Relaxed structures: I4/mmm Ca4Bi2O(001) on Pnma Ca2Ge(100)

2 cells of Ca4Bi2O(001) on 1 of Ca2Ge(100), with [010] along [010]; the film is strained by +2.1% and −4.7% in the plane and +1.0% along its normal. The learned potential PET-MAD placed the film on the substrate, for up to three pairs of terminations. DFT then relaxed up to 6 Å on each side of the interface, with the rest of the substrate held and the rest of the film rigid, and the same atoms of each slab alone.

The strained slab of I4/mmm Ca4Bi2O(001) alone (12 Bi, 24 Ca and 6 O atoms), relaxed in r2SCAN+rVV10:
42
Lattice="4.8228 0 0 0 8.9986 0 0 0 35.84" pbc="T T F"
Ca 1.204 3.447 7.021
Ca 1.204 7.947 7.022
Bi 3.616 1.198 7.211
Bi 3.616 5.696 7.211
O 1.205 3.447 9.518
O 1.205 7.947 9.516
Ca 1.206 1.198 9.604
Ca 3.616 3.447 9.575
Ca 1.206 5.696 9.604
Ca 3.617 7.947 9.574
Bi 3.617 1.198 11.958
Bi 3.617 5.697 11.958
Ca 1.206 3.447 12.348
Ca 1.206 7.947 12.348
Ca 3.616 1.198 15.192
Ca 3.616 5.697 15.192
Bi 1.206 3.448 15.584
Bi 1.206 7.947 15.584
Ca 1.206 1.198 17.929
O 3.618 1.198 17.93
Ca 3.617 3.447 17.928
Ca 1.206 5.698 17.929
O 3.618 5.697 17.93
Ca 3.617 7.947 17.928
Bi 1.206 3.447 20.274
Bi 1.206 7.947 20.274
Ca 3.617 1.198 20.664
Ca 3.617 5.697 20.664
Ca 1.205 3.448 23.508
Ca 1.205 7.947 23.508
Bi 3.617 1.198 23.9
Bi 3.617 5.698 23.9
Ca 1.207 1.196 26.229
Ca 1.207 5.696 26.229
O 1.205 3.446 26.321
Ca 3.617 3.447 26.258
O 1.205 7.945 26.321
Ca 3.617 7.946 26.258
Bi 3.611 1.198 28.653
Bi 3.611 5.697 28.653
Ca 1.202 3.447 28.804
Ca 1.202 7.947 28.804
